Relaxed surfaces of RuBi2 (Pnnm)

Miller indices refer to the conventional cell with roughly a = 6.2 Å, b = 7.0 Å, c = 3.3 Å. A slab's termination, or an adsorbate's site, needn't be the most stable one. Unless it was free, the lattice is the bulk crystal's, which may come from another functional.

A (110) slab (8 Bi and 4 Ru atoms), relaxed in RPBE:
12
Lattice="3.3844 0 0 0 9.4699 0 0 0 23.4786" pbc="T T F"
Bi 0 7.727 7.537
Bi 1.692 2.149 8.616
Ru 1.692 8.987 9.301
Ru 0 4.144 9.475
Bi 1.692 6.232 10.124
Bi 0 0.056 11.497
Bi 0 3.154 11.982
Bi 1.692 6.448 13.354
Ru 0 8.536 14.003
Ru 1.692 3.693 14.177
Bi 1.692 1.061 14.862
Bi 0 4.953 15.942

A (110) slab with H added as an adsorbate (16 Bi, 1 H and 8 Ru atoms), relaxed in RPBE with the first 12 atoms held:
25
Lattice="6.7689 0 0 0 9.4699 0 0 0 23.4786" pbc="T T F"
Bi 0 7.727 6.287
Bi 3.384 7.727 6.287
Bi 1.692 2.149 7.366
Bi 5.077 2.149 7.366
Ru 1.692 8.987 8.051
Ru 5.077 8.987 8.051
Ru 0 4.144 8.225
Ru 3.384 4.144 8.225
Bi 1.692 6.232 8.874
Bi 5.077 6.232 8.874
Bi 0 0.056 10.247
Bi 3.384 0.056 10.247
Bi 3.382 3.144 10.72
Bi 6.767 3.166 10.74
Bi 1.673 6.462 12.142
Bi 5.088 6.462 12.143
Ru 3.38 8.522 12.784
Ru 1.744 3.754 12.887
Ru 5.021 3.754 12.892
Ru 6.765 8.536 12.85
Bi 1.678 1.081 13.604
Bi 5.079 1.083 13.578
H 6.767 7.736 14.262
Bi 3.38 5.166 14.658
Bi 0.002 3.656 15.039

A (110) slab with H added as an adsorbate (16 Bi, 1 H and 8 Ru atoms), relaxed in RPBE with the first 12 atoms held:
25
Lattice="6.7689 0 0 0 9.4699 0 0 0 23.4786" pbc="T T F"
Bi 0 7.727 6.287
Bi 3.384 7.727 6.287
Bi 1.692 2.149 7.366
Bi 5.077 2.149 7.366
Ru 1.692 8.987 8.051
Ru 5.077 8.987 8.051
Ru 0 4.144 8.225
Ru 3.384 4.144 8.225
Bi 1.692 6.232 8.874
Bi 5.077 6.232 8.874
Bi 0 0.056 10.247
Bi 3.384 0.056 10.247
Bi 3.387 3.15 10.733
Bi 6.766 3.15 10.733
Bi 5.077 6.392 11.957
Bi 1.692 6.506 12.172
Ru 3.52 8.533 12.813
Ru 6.633 8.533 12.813
Ru 1.692 3.671 12.92
Ru 5.077 3.753 12.908
Bi 1.692 1.045 13.54
H 5.077 8.174 13.658
Bi 5.077 1.187 13.822
Bi 0.012 5.006 14.665
Bi 3.373 5.006 14.665

A (110) slab (16 Bi and 8 Ru atoms), relaxed in RPBE with the first 12 atoms held:
24
Lattice="6.7689 0 0 0 9.4699 0 0 0 23.4786" pbc="T T F"
Bi 0 7.727 6.287
Bi 3.384 7.727 6.287
Bi 1.692 2.149 7.366
Bi 5.077 2.149 7.366
Ru 1.692 8.987 8.051
Ru 5.077 8.987 8.051
Ru 0 4.144 8.225
Ru 3.384 4.144 8.225
Bi 1.692 6.232 8.874
Bi 5.077 6.232 8.874
Bi 0 0.056 10.247
Bi 3.384 0.056 10.247
Bi 3.383 3.138 10.728
Bi 0.004 3.186 10.74
Bi 1.672 6.449 12.16
Bi 5.095 6.448 12.162
Ru 6.767 8.551 12.698
Ru 3.383 8.505 12.762
Ru 1.725 3.749 12.888
Ru 5.046 3.746 12.889
Bi 1.673 1.061 13.63
Bi 5.09 1.06 13.626
Bi 3.388 5.104 14.67
Bi 0 3.57 15.055

A (110) slab with S added as an adsorbate (16 Bi, 8 Ru and 1 S atoms), relaxed in RPBE with the first 12 atoms held:
25
Lattice="6.7689 0 0 0 9.4699 0 0 0 23.4786" pbc="T T F"
Bi 0 7.727 6.287
Bi 3.384 7.727 6.287
Bi 1.692 2.149 7.366
Bi 5.077 2.149 7.366
Ru 1.692 8.987 8.051
Ru 5.077 8.987 8.051
Ru 0 4.144 8.225
Ru 3.384 4.144 8.225
Bi 1.692 6.232 8.874
Bi 5.077 6.232 8.874
Bi 0 0.056 10.247
Bi 3.384 0.056 10.247
Bi 3.389 3.145 10.71
Bi 6.764 3.145 10.71
Bi 5.077 6.393 11.943
Bi 1.692 6.571 12.251
Ru 1.692 3.717 12.914
Ru 5.077 3.771 12.865
Ru 3.588 8.571 12.851
Ru 6.565 8.571 12.851
Bi 1.692 1.039 13.438
Bi 5.077 1.197 14.063
S 5.077 7.723 14.517
Bi 3.407 4.692 14.808
Bi 6.747 4.692 14.808

A (110) slab with S added as an adsorbate (16 Bi, 8 Ru and 1 S atoms), relaxed in RPBE with the first 12 atoms held:
25
Lattice="6.7689 0 0 0 9.4699 0 0 0 23.4786" pbc="T T F"
Bi 0 7.727 6.287
Bi 3.384 7.727 6.287
Bi 1.692 2.149 7.366
Bi 5.077 2.149 7.366
Ru 1.692 8.987 8.051
Ru 5.077 8.987 8.051
Ru 0 4.144 8.225
Ru 3.384 4.144 8.225
Bi 1.692 6.232 8.874
Bi 5.077 6.232 8.874
Bi 0 0.056 10.247
Bi 3.384 0.056 10.247
Bi 3.383 3.147 10.717
Bi 6.767 3.163 10.745
Bi 1.686 6.443 12.036
Bi 5.082 6.44 12.036
Ru 3.387 8.498 12.773
Ru 1.722 3.754 12.889
Ru 5.042 3.753 12.89
Ru 6.767 8.466 12.929
Bi 1.709 1.099 13.552
Bi 5.057 1.099 13.553
Bi 3.383 5.29 14.578
S 0.007 7.208 14.919
Bi 6.766 4.553 14.967

A (110) slab with S added as an adsorbate (16 Bi, 8 Ru and 1 S atoms), relaxed in RPBE with the first 12 atoms held:
25
Lattice="6.7689 0 0 0 9.4699 0 0 0 23.4786" pbc="T T F"
Bi 0 7.727 6.287
Bi 3.384 7.727 6.287
Bi 1.692 2.149 7.366
Bi 5.077 2.149 7.366
Ru 1.692 8.987 8.051
Ru 5.077 8.987 8.051
Ru 0 4.144 8.225
Ru 3.384 4.144 8.225
Bi 1.692 6.232 8.874
Bi 5.077 6.232 8.874
Bi 0 0.056 10.247
Bi 3.384 0.056 10.247
Bi 3.356 3.139 10.71
Bi 6.756 3.168 10.72
Bi 1.686 6.375 11.966
Bi 5.102 6.56 12.278
Ru 1.709 3.777 12.843
Ru 3.242 8.568 12.823
Ru 5.003 3.79 12.888
Ru 0.264 8.551 12.858
Bi 5.132 1.039 13.388
Bi 1.687 1.188 14.071
S 1.84 7.684 14.503
Bi 3.249 4.868 14.79
Bi 6.723 3.765 15.015

A (110) slab (16 Bi and 8 Ru atoms), relaxed in RPBE with the first 12 atoms held:
24
Lattice="6.7689 0 0 0 9.4699 0 0 0 23.4786" pbc="T T F"
Bi 0 7.727 6.287
Bi 3.384 7.727 6.287
Bi 1.692 2.149 7.366
Bi 5.077 2.149 7.366
Ru 1.692 8.987 8.051
Ru 5.077 8.987 8.051
Ru 0 4.144 8.225
Ru 3.384 4.144 8.225
Bi 1.692 6.232 8.874
Bi 5.077 6.232 8.874
Bi 0 0.056 10.247
Bi 3.384 0.056 10.247
Bi 6.768 3.149 10.732
Bi 3.383 3.151 10.731
Bi 1.69 6.44 12.11
Bi 5.077 6.441 12.111
Ru 0 8.528 12.755
Ru 3.383 8.524 12.75
Ru 1.691 3.684 12.928
Ru 5.076 3.684 12.927
Bi 1.692 1.053 13.606
Bi 5.075 1.053 13.602
Bi 3.384 4.945 14.694
Bi 6.768 4.938 14.698
